Relaxed crystal structures

Ca3Al2Si3O12 (Ia-3d), relaxed in r2SCAN0:
{"group": "Ia-3d", "cell": {"a": 11.786}, "sites": [["Ca", "24c", 0.125, 0, 0.25], ["Al", "16a", 0, 0, 0], ["Si", "24d", 0.375, 0, 0.25], ["O", "96h", 0.0384, 0.0449, 0.6512]]}

Sc3Al5O12 (Ia-3d), relaxed in r2SCAN0:
{"group": "Ia-3d", "cell": {"a": 11.605}, "sites": [["Sc", "24c", 0.125, 0, 0.25], ["Al", "16a", 0, 0, 0], ["Al", "24d", 0.375, 0, 0.25], ["O", "96h", 0.0273, 0.0546, 0.6508]]}

Sr2AlTaO6 (Fm-3m), relaxed in r2SCAN0:
{"group": "Fm-3m", "cell": {"a": 7.745}, "sites": [["Sr", "8c", 0.25, 0.25, 0.25], ["Al", "4a", 0, 0, 0], ["Ta", "4b", 0.5, 0.5, 0.5], ["O", "24e", 0.2459, 0, 0]]}

Sr2AlNbO6 (Fm-3m), relaxed in r2SCAN0:
{"group": "Fm-3m", "cell": {"a": 7.739}, "sites": [["Sr", "8c", 0.25, 0.25, 0.25], ["Al", "4a", 0, 0, 0], ["Nb", "4b", 0.5, 0.5, 0.5], ["O", "24e", 0.246, 0, 0]]}

Sr2AlTaO6 (P4/mmm), relaxed in r2SCAN0:
{"group": "P4/mmm", "cell": {"a": 3.905, "c": 7.771}, "sites": [["Al", "1a", 0, 0, 0], ["Ta", "1b", 0, 0, 0.5], ["Sr", "2h", 0.5, 0.5, 0.2158], ["O", "2f", 0, 0.5, 0], ["O", "2e", 0, 0.5, 0.5], ["O", "2g", 0, 0, 0.2497]]}
